Relaxed structures from a DFT study of Mg on Al's site next to interstitial H in Al2O3 (R-3c)

They can include metastable forms and reference structures, such as a clean host or a free molecule. Learned potentials proposed many of the starting structures, and made any amorphous part.

A periodic cell (Al75HMgO114, charge +2, net moment 2 μB), relaxed in HSE06:
191
Lattice="4.7529 10.9763 -4.3267 7.1293 -9.6043 -4.3267 -11.8822 -1.372 -4.3267" pbc="T T T"
O -0.729 -1.491 -11.896
O 1.63 0.133 -11.937
O -0.917 1.355 -11.895
Al -0.005 -0.02 -11.047
Al -0.001 -2.75 -10.578
Al 2.382 1.392 -10.553
Al -2.364 1.358 -10.549
O -1.658 -5.395 -9.735
O -3.838 -4.111 -9.727
O 0.921 -4.117 -9.738
O -1.648 -2.865 -9.734
O 3.1 -2.853 -9.735
O -4.021 -1.258 -9.737
O 0.733 -1.255 -9.742
O 5.472 -1.258 -9.734
O -1.449 -0.006 -9.729
O 3.283 0.004 -9.745
O -4.012 1.27 -9.746
O 0.729 1.261 -9.749
O 5.475 1.258 -9.738
O -1.647 2.856 -9.749
O 3.105 2.864 -9.732
O -3.824 4.109 -9.741
O 0.923 4.118 -9.74
O -1.65 5.376 -9.726
Al 0.003 2.745 -8.952
Al -0.001 -5.488 -8.897
Al -2.377 -1.383 -8.893
Al 2.378 -1.369 -8.894
Al 7.119 -1.36 -8.892
Al -4.748 2.742 -8.894
Al 4.759 2.744 -8.897
Al -2.382 6.867 -8.893
Al -4.777 -5.399 -8.819
Al -2.368 -4.116 -8.412
Al 2.353 -4.101 -8.414
Al -4.747 -0.007 -8.414
Al 0 -0.01 -8.409
Al 4.757 0.004 -8.415
Al 9.508 -0.045 -8.406
Al -2.382 4.122 -8.408
Al 2.388 4.12 -8.411
Al -4.756 8.22 -8.431
Al -4.757 -8.224 -8.343
O -0.909 -9.591 -7.559
O -3.096 -8.32 -7.58
O -5.484 -6.74 -7.562
O -0.723 -6.745 -7.57
O -3.308 -5.482 -7.569
O 1.458 -5.487 -7.575
O -0.726 -4.232 -7.574
O 4.004 -4.201 -7.573
O -3.105 -2.639 -7.57
O 1.64 -2.618 -7.574
O 6.39 -2.604 -7.568
O -5.665 -1.378 -7.573
O -0.922 -1.376 -7.574
O 3.821 -1.354 -7.571
O 8.582 -1.391 -7.568
O -3.106 -0.121 -7.579
O 1.638 -0.09 -7.553
O 6.404 -0.105 -7.573
O -5.454 1.484 -7.571
O -0.738 1.487 -7.585
O 4.038 1.484 -7.58
O 8.781 1.461 -7.557
O -3.268 2.744 -7.55
O 1.459 2.732 -7.586
O 6.223 2.748 -7.575
O -5.457 4.006 -7.574
O -0.72 4.012 -7.583
O 4.034 4.001 -7.575
O 8.806 4.017 -7.612
O -7.853 5.596 -7.57
O -3.104 5.603 -7.571
O -5.676 6.865 -7.576
O -0.931 6.866 -7.57
O -3.117 8.126 -7.573
O -5.498 -4.216 -7.55
O 1.638 5.575 -7.549
Al 2.375 -6.857 -6.733
Al -7.134 -6.839 -6.716
Al -2.365 -6.841 -6.725
Al 9.512 -2.757 -6.723
Al -4.751 -2.737 -6.722
Al -0.005 -2.747 -6.732
Al 4.744 -2.714 -6.726
Al -2.385 1.34 -6.732
Al -7.096 1.371 -6.733
Al 2.409 1.378 -6.733
Al 7.125 1.369 -6.726
Al -4.753 5.496 -6.733
Al -0.018 5.507 -6.733
Al 4.76 5.481 -6.731
Al -2.378 9.599 -6.726
Al 0.003 2.744 -6.398
Al 2.363 -9.616 -6.253
Al 0.003 -5.485 -6.252
Al 4.72 -5.43 -6.284
Al -7.118 -1.377 -6.253
Al -2.382 -1.391 -6.256
Al -9.464 2.718 -6.29
Al 4.774 2.748 -6.258
Al -2.388 6.869 -6.253
Al 7.127 6.861 -6.252
H 7.233 -5.571 -6.18
Al -4.751 -5.477 -6.214
Al 2.366 -1.368 -6.25
Al 7.132 -1.365 -6.249
Al -4.742 2.752 -6.25
Al 2.38 6.843 -6.247
O 3.094 -8.136 -5.407
O 0.924 -6.86 -5.413
O -1.652 -5.599 -5.407
O 3.1 -5.593 -5.416
O 7.824 -5.562 -5.388
O -8.782 -4.002 -5.412
O -4.026 -4.006 -5.397
O 0.728 -4.006 -5.41
O 5.479 -3.997 -5.389
O -1.457 -2.753 -5.411
O -6.208 -2.745 -5.406
O 3.294 -2.737 -5.408
O -8.768 -1.48 -5.407
O -4.027 -1.488 -5.407
O 0.724 -1.488 -5.408
O 5.479 -1.48 -5.407
O -6.398 0.115 -5.407
O -1.664 0.105 -5.429
O 3.093 0.12 -5.4
O -8.579 1.373 -5.4
O -3.815 1.38 -5.396
O 5.685 1.375 -5.41
O -6.391 2.632 -5.407
O 3.122 2.62 -5.434
O -4.024 4.231 -5.405
O 5.492 4.229 -5.411
O -1.451 5.495 -5.413
O 3.304 5.481 -5.407
O 0.725 6.732 -5.4
O 5.484 6.747 -5.409
O 3.098 8.329 -5.403
O 0.918 9.595 -5.404
O 0.861 1.423 -5.34
O -1.565 2.66 -5.325
O 0.71 4.148 -5.336
O 5.534 -6.822 -5.224
Al -2.378 -4.117 -4.563
Al 2.373 -4.111 -4.567
Al -0.036 -0.055 -4.574
Al -4.762 -0.015 -4.569
Al 4.772 0 -4.568
Al 2.442 4.104 -4.569
Al -2.407 4.163 -4.569
Al 4.754 8.228 -4.569
Al 4.686 -8.343 -4.526
Al -9.395 -0.002 -4.523
Al 2.361 -6.851 -4.106
Al -0.002 -2.777 -4.087
Al -4.759 -2.746 -4.083
Al 4.729 -2.731 -4.08
Al -2.43 1.327 -4.063
Al 2.442 1.344 -4.068
Al -7.101 1.393 -4.081
Al 4.78 5.5 -4.086
Al 0.001 5.556 -4.077
Mg 0.007 2.716 -3.857
O 1.654 -5.377 -3.248
O -0.928 -4.136 -3.245
O 3.83 -4.113 -3.242
O -3.115 -2.878 -3.239
O 1.647 -2.858 -3.248
O -5.493 -1.265 -3.246
O -0.741 -1.314 -3.248
O 4.017 -1.251 -3.246
O -3.323 -0.033 -3.24
O 1.441 0.014 -3.229
O -0.814 1.137 -3.224
O -5.468 1.263 -3.247
O 4.066 1.255 -3.243
O 1.796 2.839 -3.239
O -3.08 2.864 -3.225
O 3.882 4.129 -3.245
O -0.936 4.23 -3.175
O 1.647 5.358 -3.233
Al -2.396 -1.404 -2.402
Al 2.369 -1.373 -2.406
Al -0.047 -0.039 -1.977
O 0.912 -1.369 -1.092
O -1.656 -0.132 -1.074
O 0.725 1.372 -0.916

A periodic cell (Al75HMgO114), relaxed in HSE06:
191
Lattice="4.7529 10.9763 -4.3267 7.1293 -9.6043 -4.3267 -11.8822 -1.372 -4.3267" pbc="T T T"
O -0.729 -1.479 -11.896
O 1.654 0.108 -11.891
O -0.924 1.371 -11.889
Al 0.002 0 -11.052
Al -0.017 -2.732 -10.573
Al -2.381 1.37 -10.572
Al 2.379 1.37 -10.568
O -1.655 -5.374 -9.737
O -3.836 -4.122 -9.738
O 0.868 -4.081 -9.726
O 3.107 -2.856 -9.729
O -1.665 -2.85 -9.737
O -4.028 -1.259 -9.734
O 0.726 -1.254 -9.733
O 5.486 -1.243 -9.739
O -1.457 0 -9.733
O 3.298 0 -9.732
O -4.028 1.264 -9.729
O 0.727 1.262 -9.737
O 5.479 1.265 -9.736
O -1.653 2.855 -9.736
O 3.102 2.856 -9.733
O -3.833 4.116 -9.734
O 0.919 4.117 -9.737
O -1.65 5.377 -9.736
Al -4.755 -5.495 -8.898
Al -0.006 -5.479 -8.896
Al -2.381 -1.368 -8.89
Al 2.378 -1.376 -8.891
Al 7.133 -1.35 -8.899
Al -0.004 2.743 -8.905
Al 4.75 2.743 -8.893
Al -4.762 2.75 -8.895
Al -2.371 6.863 -8.895
Al -4.756 -8.232 -8.364
Al -2.382 -4.114 -8.414
Al 2.362 -4.117 -8.409
Al -4.751 0.003 -8.411
Al 0.002 -0.004 -8.413
Al 4.751 -0.001 -8.414
Al 9.508 0.005 -8.412
Al -2.381 4.119 -8.408
Al 2.377 4.118 -8.416
Al -4.751 8.227 -8.409
O -0.92 -9.602 -7.57
O -3.104 -8.347 -7.56
O -5.483 -6.748 -7.564
O -0.736 -6.749 -7.573
O -3.302 -5.49 -7.574
O 1.44 -5.489 -7.564
O -5.486 -4.234 -7.583
O -0.74 -4.227 -7.565
O -3.109 -2.63 -7.573
O 1.644 -2.629 -7.566
O 6.41 -2.637 -7.577
O -5.673 -1.373 -7.577
O -0.923 -1.372 -7.572
O 3.834 -1.372 -7.569
O 8.584 -1.365 -7.571
O -3.104 -0.106 -7.566
O 1.651 -0.114 -7.571
O 6.401 -0.112 -7.571
O -5.485 1.483 -7.57
O -0.723 1.48 -7.582
O 4.027 1.482 -7.572
O 8.778 1.485 -7.567
O 1.462 2.739 -7.578
O 6.205 2.742 -7.567
O -3.292 2.752 -7.553
O -5.504 4.003 -7.607
O -0.724 4.003 -7.579
O 4.022 4.003 -7.574
O 8.778 4.004 -7.57
O -7.867 5.604 -7.58
O -3.105 5.6 -7.563
O 1.649 5.605 -7.581
O -5.68 6.862 -7.572
O -0.914 6.879 -7.604
O -3.102 8.125 -7.571
O 4.002 -4.217 -7.523
Al -0.005 5.508 -6.759
Al -7.135 -6.86 -6.725
Al -2.376 -6.858 -6.729
Al 2.363 -6.869 -6.727
Al 4.75 -2.755 -6.736
Al -4.757 -2.745 -6.738
Al -0.004 -2.744 -6.73
Al 9.504 -2.741 -6.732
Al -7.137 1.367 -6.73
Al -2.363 1.372 -6.713
Al 2.385 1.363 -6.73
Al 7.128 1.371 -6.728
Al -4.783 5.482 -6.732
Al 4.753 5.484 -6.733
Al -2.372 9.609 -6.73
Al -4.755 -5.485 -6.251
Al -0.003 -5.487 -6.251
Al 4.682 -5.512 -6.261
Al -7.127 -1.371 -6.252
Al 7.131 -1.374 -6.251
Al -9.493 2.748 -6.251
Al -4.784 2.743 -6.26
Al 0.028 2.733 -6.286
Al 4.754 2.741 -6.251
Al -2.371 6.874 -6.253
Al 2.395 6.871 -6.261
Al 2.375 -9.6 -6.25
Al -2.378 -1.371 -6.248
Al 2.378 -1.378 -6.247
Al 7.125 6.86 -6.246
O -4.205 4.25 -5.454
O 3.093 -8.127 -5.391
O 0.911 -6.864 -5.406
O 5.687 -6.852 -5.404
O -1.652 -5.6 -5.409
O 3.079 -5.606 -5.388
O 7.872 -5.615 -5.394
O -8.776 -4.007 -5.406
O -4.023 -4 -5.421
O 0.724 -4.003 -5.405
O 5.496 -4.044 -5.446
O -6.208 -2.741 -5.42
O -1.456 -2.743 -5.409
O 3.299 -2.743 -5.391
O -8.774 -1.487 -5.405
O -4.028 -1.476 -5.412
O 0.728 -1.483 -5.404
O 5.483 -1.498 -5.411
O -6.4 0.113 -5.41
O -1.65 0.099 -5.398
O 3.112 0.105 -5.408
O -8.592 1.364 -5.406
O -3.823 1.394 -5.4
O 0.936 1.366 -5.41
O 5.674 1.369 -5.409
O -6.429 2.626 -5.414
O -1.559 2.583 -5.379
O 3.108 2.627 -5.407
O 0.745 4.228 -5.421
O 5.475 4.223 -5.417
O 3.298 5.486 -5.414
O -1.37 5.578 -5.447
O 0.77 6.787 -5.417
O 5.475 6.751 -5.414
O 3.111 8.355 -5.412
O 0.925 9.614 -5.409
Mg -2.495 4.18 -4.706
Al 4.749 -8.229 -4.566
Al -2.378 -4.113 -4.574
Al 2.369 -4.114 -4.56
Al -9.493 -0.01 -4.551
Al -4.749 0.01 -4.567
Al 0.001 0.003 -4.567
Al 4.759 -0.007 -4.569
Al 2.383 4.11 -4.568
Al 4.753 8.23 -4.564
Al 0.045 5.561 -4.159
Al 2.37 -6.863 -4.081
Al -4.749 -2.73 -4.099
Al 0 -2.742 -4.088
Al 4.747 -2.748 -4.091
Al -7.133 1.377 -4.089
Al -2.378 1.388 -4.066
Al 2.384 1.362 -4.088
H -0.796 3.401 -4.068
Al 4.741 5.491 -4.098
O -3.099 -2.848 -3.256
O -0.776 4.032 -3.303
O 1.65 5.38 -3.253
O 1.646 -5.377 -3.239
O -0.92 -4.116 -3.247
O 3.833 -4.119 -3.247
O 1.648 -2.856 -3.241
O -5.479 -1.254 -3.248
O -0.726 -1.259 -3.241
O 4.029 -1.262 -3.245
O -3.298 0.003 -3.243
O 1.459 -0.004 -3.24
O -5.486 1.261 -3.247
O -0.711 1.267 -3.222
O 4.028 1.256 -3.245
O -3.106 2.827 -3.183
O 1.662 2.838 -3.228
O 3.827 4.114 -3.248
Al -2.38 -1.368 -2.406
Al 2.383 -1.375 -2.401
Al 0.077 2.673 -2.286
Al 0 -0.028 -1.92
O 0.926 -1.379 -1.077
O -1.648 -0.107 -1.078
O 0.734 1.453 -1.047

A periodic cell (Al75HMgO114, charge -2), relaxed in HSE06:
191
Lattice="4.7529 10.9763 -4.3267 7.1293 -9.6043 -4.3267 -11.8822 -1.372 -4.3267" pbc="T T T"
O -0.732 -1.473 -11.894
O 1.647 0.115 -11.896
O -0.921 1.375 -11.902
Al 0.005 0.006 -11.056
Al 0.004 -2.742 -10.577
Al -2.377 1.37 -10.579
Al 2.385 1.381 -10.583
O -1.666 -5.358 -9.715
O -3.837 -4.103 -9.723
O 0.919 -4.118 -9.734
O -1.639 -2.854 -9.732
O 3.098 -2.857 -9.737
O -3.98 -1.276 -9.741
O 0.728 -1.262 -9.738
O 5.476 -1.257 -9.738
O -1.449 0 -9.74
O 3.295 0.001 -9.743
O -4.015 1.259 -9.735
O 0.727 1.26 -9.748
O 5.476 1.267 -9.721
O -1.646 2.859 -9.745
O 3.108 2.857 -9.731
O -3.818 4.125 -9.734
O 0.92 4.118 -9.742
O -1.644 5.381 -9.732
Al -4.753 -5.481 -8.886
Al -0.003 -5.502 -8.902
Al -2.357 -1.377 -8.89
Al 2.377 -1.368 -8.893
Al 7.121 -1.364 -8.892
Al 0.002 2.744 -8.9
Al -4.729 2.75 -8.883
Al -2.382 6.86 -8.89
Al 4.749 2.747 -8.801
Al -4.748 -8.228 -8.417
Al -2.37 -4.121 -8.41
Al 2.372 -4.118 -8.413
Al -4.732 -0.035 -8.422
Al 0.005 0.006 -8.411
Al 4.744 0.015 -8.399
Al 9.502 0.004 -8.413
Al -2.368 4.125 -8.414
Al 2.379 4.105 -8.404
Al -4.758 8.235 -8.413
O -0.919 -9.601 -7.583
O -3.103 -8.341 -7.571
O -5.484 -6.751 -7.565
O -0.723 -6.755 -7.587
O -3.295 -5.488 -7.564
O 1.458 -5.49 -7.569
O -5.475 -4.24 -7.565
O -0.721 -4.23 -7.571
O 4.017 -4.228 -7.571
O -3.087 -2.643 -7.561
O 1.648 -2.638 -7.575
O 6.391 -2.627 -7.572
O -5.629 -1.411 -7.569
O -0.91 -1.376 -7.573
O 3.835 -1.389 -7.594
O 8.583 -1.363 -7.572
O -3.085 -0.125 -7.57
O 1.649 -0.118 -7.589
O 6.41 -0.122 -7.586
O -0.755 1.486 -7.602
O 4.022 1.48 -7.558
O 8.779 1.487 -7.575
O 1.419 2.738 -7.613
O -3.271 2.766 -7.568
O 6.222 2.751 -7.557
O -5.479 4.008 -7.573
O -0.734 4.015 -7.576
O 4.023 4.033 -7.589
O 8.779 4.005 -7.574
O -7.857 5.627 -7.57
O -3.106 5.604 -7.57
O 1.644 5.6 -7.574
O -5.671 6.863 -7.559
O -0.925 6.858 -7.57
O -3.105 8.121 -7.567
O -5.349 1.473 -7.528
Al -7.142 1.366 -7.019
Al 4.754 5.483 -6.75
Al -7.13 -6.862 -6.728
Al -2.363 -6.865 -6.729
Al 2.368 -6.868 -6.727
Al -4.738 -2.756 -6.726
Al 0.006 -2.751 -6.726
Al 4.749 -2.743 -6.728
Al 9.501 -2.733 -6.73
Al -2.377 1.373 -6.731
Al 2.365 1.381 -6.702
Al 7.118 1.373 -6.742
Al -4.754 5.484 -6.728
Al -0.005 5.489 -6.726
Al -2.38 9.618 -6.725
Al 0.002 -5.503 -6.253
Al 4.747 -5.491 -6.252
Al 2.384 -1.364 -6.253
Al -0.002 2.737 -6.259
Al 7.122 6.859 -6.251
Al 2.361 -9.597 -6.247
Al -4.749 -5.494 -6.249
Al -7.11 -1.37 -6.216
Al -2.37 -1.373 -6.245
Al 7.127 -1.365 -6.244
Al -4.756 2.73 -6.235
Al -9.517 2.756 -6.244
Al -2.383 6.87 -6.249
Al 2.373 6.861 -6.249
Al 4.727 2.739 -5.973
O 3.14 0.08 -5.463
O 0.844 1.337 -5.481
O 2.951 2.721 -5.545
O 5.552 4.342 -5.461
O 3.108 -8.122 -5.409
O 0.923 -6.866 -5.401
O 5.671 -6.858 -5.408
O -1.651 -5.597 -5.419
O 3.105 -5.603 -5.41
O 7.845 -5.584 -5.38
O -8.781 -4.016 -5.401
O -4.023 -4.01 -5.405
O 0.725 -4.013 -5.411
O 5.479 -4.014 -5.405
O -6.2 -2.755 -5.395
O -1.456 -2.751 -5.411
O 3.293 -2.758 -5.418
O -8.783 -1.511 -5.384
O -4.013 -1.492 -5.395
O 0.726 -1.5 -5.413
O 5.482 -1.508 -5.404
O -6.366 0.092 -5.384
O -1.652 0.106 -5.405
O 5.746 1.25 -5.45
O -8.591 1.365 -5.435
O -3.812 1.374 -5.391
O -6.398 2.643 -5.424
O -1.652 2.639 -5.41
O -4.027 4.228 -5.406
O 0.69 4.252 -5.413
O -1.474 5.5 -5.405
O 3.293 5.506 -5.409
O 0.714 6.764 -5.419
O 5.474 6.788 -5.41
O 3.092 8.348 -5.402
O 0.917 9.611 -5.408
Al 4.754 -8.23 -4.569
Al -2.373 -4.122 -4.566
Al 2.372 -4.121 -4.569
Al -9.497 0.003 -4.584
Al -4.747 0 -4.561
Al 0.015 0.002 -4.568
Al -2.38 4.116 -4.566
Al 2.339 4.128 -4.559
Al 4.744 8.246 -4.561
Al 4.73 -0.027 -4.54
H 4.701 2.738 -4.335
Al -7.122 1.364 -4.181
Al 2.368 -6.866 -4.08
Al 4.754 -2.761 -4.087
Al -4.755 -2.746 -4.081
Al -0.003 -2.738 -4.084
Al -2.371 1.37 -4.087
Al -0.016 5.5 -4.084
Al 4.75 5.52 -4.103
Mg 2.358 1.377 -4.043
O 1.656 -5.362 -3.262
O -0.925 -4.112 -3.25
O 3.835 -4.128 -3.247
O -3.111 -2.861 -3.241
O 1.647 -2.867 -3.245
O -5.477 -1.268 -3.228
O -0.771 -1.28 -3.249
O 4.029 -1.321 -3.236
O 1.376 -0.094 -3.212
O -3.301 0.002 -3.239
O -5.482 1.261 -3.247
O -0.734 1.268 -3.242
O -3.108 2.854 -3.243
O 1.604 2.977 -3.211
O -0.942 4.127 -3.241
O 3.769 4.259 -3.189
O 1.608 5.443 -3.247
O 4.071 1.108 -3.147
Al -2.39 -1.373 -2.401
Al 2.376 -1.375 -2.408
Al 0.001 2.757 -2.406
Al 0.004 -0.014 -1.933
O 0.91 -1.379 -1.055
O -1.649 -0.11 -1.081
O 0.726 1.487 -1.082

A periodic cell (Al75HMgO114, charge +2, net moment 2 μB), relaxed in DD-r2SCAN (32.2% exact exchange):
191
Lattice="4.7188 10.8976 -4.2966 7.0782 -9.5354 -4.2966 -11.797 -1.3622 -4.2966" pbc="T T T"
O -0.724 -1.477 -11.813
O 1.628 0.135 -11.844
O -0.902 1.351 -11.825
Al 0.001 -0.016 -10.972
Al -0.003 -2.728 -10.504
Al -2.357 1.353 -10.477
Al 2.366 1.374 -10.477
O -1.647 -5.357 -9.665
O -3.814 -4.082 -9.659
O 0.911 -4.086 -9.669
O -1.638 -2.843 -9.666
O 3.076 -2.83 -9.667
O -3.994 -1.251 -9.668
O 0.726 -1.245 -9.671
O 5.434 -1.25 -9.665
O -1.441 -0.002 -9.665
O 3.263 0.004 -9.67
O -3.989 1.258 -9.67
O 0.722 1.254 -9.681
O 5.437 1.251 -9.668
O -1.636 2.835 -9.68
O 3.082 2.842 -9.663
O -3.802 4.081 -9.669
O 0.913 4.088 -9.675
O -1.641 5.338 -9.66
Al 0 2.725 -8.889
Al -4.746 -5.358 -8.759
Al -0.003 -5.447 -8.833
Al -2.361 -1.37 -8.832
Al 2.359 -1.358 -8.83
Al 7.067 -1.349 -8.829
Al -4.717 2.722 -8.829
Al 4.725 2.726 -8.832
Al -2.368 6.818 -8.831
Al -2.353 -4.085 -8.353
Al 2.333 -4.07 -8.357
Al -4.716 -0.005 -8.355
Al -0.002 -0.009 -8.353
Al 4.72 0.006 -8.355
Al -2.368 4.094 -8.351
Al 2.37 4.09 -8.352
Al -4.724 8.167 -8.364
Al -4.712 -8.154 -8.279
Al 9.439 -0.043 -8.346
O -0.896 -9.521 -7.502
O -3.071 -8.26 -7.528
O -5.455 -6.695 -7.518
O -0.718 -6.696 -7.515
O -3.288 -5.444 -7.517
O 1.448 -5.446 -7.519
O -5.462 -4.186 -7.498
O -0.723 -4.2 -7.52
O 3.972 -4.164 -7.524
O -3.085 -2.621 -7.517
O 1.626 -2.599 -7.52
O 6.342 -2.585 -7.515
O -5.626 -1.367 -7.519
O -0.918 -1.365 -7.522
O 8.519 -1.38 -7.515
O 3.793 -1.343 -7.515
O -3.086 -0.119 -7.525
O 1.623 -0.088 -7.5
O 6.356 -0.103 -7.519
O 8.717 1.447 -7.501
O -5.419 1.474 -7.514
O -0.735 1.477 -7.533
O 4.006 1.474 -7.524
O -3.247 2.725 -7.497
O 1.448 2.713 -7.533
O 6.176 2.727 -7.519
O -5.422 3.978 -7.519
O -0.717 3.984 -7.531
O 4.002 3.974 -7.521
O 8.737 3.975 -7.548
O 1.624 5.535 -7.497
O -7.8 5.557 -7.516
O -3.085 5.564 -7.518
O -5.636 6.817 -7.522
O -0.924 6.817 -7.518
O -3.094 8.07 -7.518
Al -7.092 -6.799 -6.671
Al -2.347 -6.791 -6.675
Al 2.357 -6.807 -6.68
Al -4.718 -2.717 -6.674
Al -0.008 -2.727 -6.684
Al 4.708 -2.689 -6.678
Al 9.442 -2.736 -6.674
Al -2.37 1.332 -6.685
Al -7.048 1.361 -6.682
Al 2.389 1.369 -6.684
Al 7.071 1.359 -6.675
Al 4.724 5.443 -6.682
Al -4.721 5.458 -6.685
Al -0.019 5.469 -6.686
Al -2.359 9.53 -6.675
Al 0.001 2.725 -6.357
Al 4.68 -5.378 -6.258
Al 2.346 -9.545 -6.209
Al -4.722 -5.437 -6.172
Al 0.003 -5.446 -6.207
Al -7.069 -1.367 -6.209
Al -2.367 -1.38 -6.214
Al 2.347 -1.358 -6.206
Al 7.08 -1.354 -6.205
Al -9.397 2.698 -6.244
Al -4.711 2.732 -6.206
Al 4.736 2.728 -6.213
Al -2.372 6.822 -6.211
Al 2.362 6.795 -6.204
Al 7.073 6.814 -6.206
H 7.188 -5.531 -6.135
O 3.075 -8.077 -5.368
O 0.918 -6.809 -5.372
O -1.641 -5.558 -5.368
O 3.085 -5.552 -5.375
O -8.723 -3.971 -5.371
O -3.999 -3.978 -5.36
O 0.722 -3.978 -5.37
O 5.439 -3.969 -5.354
O -6.166 -2.725 -5.368
O -1.449 -2.733 -5.373
O 3.268 -2.717 -5.369
O -8.706 -1.467 -5.368
O -3.999 -1.477 -5.369
O 0.717 -1.476 -5.37
O 5.438 -1.469 -5.368
O -6.353 0.114 -5.367
O -1.654 0.104 -5.392
O 3.068 0.119 -5.36
O -8.52 1.361 -5.358
O -3.79 1.371 -5.358
O 5.639 1.364 -5.37
O -6.347 2.615 -5.366
O 3.096 2.603 -5.392
O -3.998 4.202 -5.369
O 5.45 4.198 -5.372
O 3.277 5.443 -5.367
O -1.443 5.457 -5.378
O 0.719 6.685 -5.362
O 5.442 6.702 -5.37
O 3.075 8.271 -5.365
O 0.91 9.528 -5.366
O 7.77 -5.519 -5.348
O 0.851 1.416 -5.303
O -1.555 2.641 -5.292
O 0.703 4.117 -5.299
O 5.509 -6.771 -5.218
Al 4.648 -8.28 -4.482
Al -2.363 -4.087 -4.53
Al 2.355 -4.082 -4.532
Al -0.038 -0.053 -4.544
Al -9.322 -0.007 -4.48
Al -4.729 -0.014 -4.535
Al 4.734 0 -4.534
Al -2.391 4.135 -4.543
Al 2.422 4.076 -4.533
Al 4.719 8.172 -4.535
Al 2.35 -6.805 -4.066
Al -0.004 -2.757 -4.06
Al -4.727 -2.726 -4.056
Al 4.692 -2.712 -4.05
Al -7.05 1.385 -4.051
Al -0.001 5.517 -4.05
Al 4.743 5.461 -4.057
Al -2.415 1.32 -4.035
Al 2.421 1.335 -4.038
Mg 0.003 2.7 -3.842
O 1.641 -5.338 -3.223
O -0.923 -4.105 -3.221
O 3.8 -4.084 -3.218
O -3.095 -2.857 -3.215
O 1.632 -2.835 -3.222
O -5.453 -1.256 -3.222
O -0.741 -1.304 -3.227
O 3.985 -1.243 -3.222
O -3.299 -0.031 -3.217
O 1.427 0.013 -3.207
O -0.811 1.135 -3.202
O 4.033 1.247 -3.218
O -5.429 1.256 -3.222
O -3.062 2.847 -3.205
O 1.775 2.817 -3.211
O 3.851 4.099 -3.219
O -0.934 4.202 -3.162
O 1.632 5.32 -3.209
Al -2.384 -1.393 -2.384
Al 2.35 -1.361 -2.385
Al -0.055 -0.045 -1.975
O 0.9 -1.351 -1.081
O -1.646 -0.124 -1.065
O 0.716 1.378 -0.932
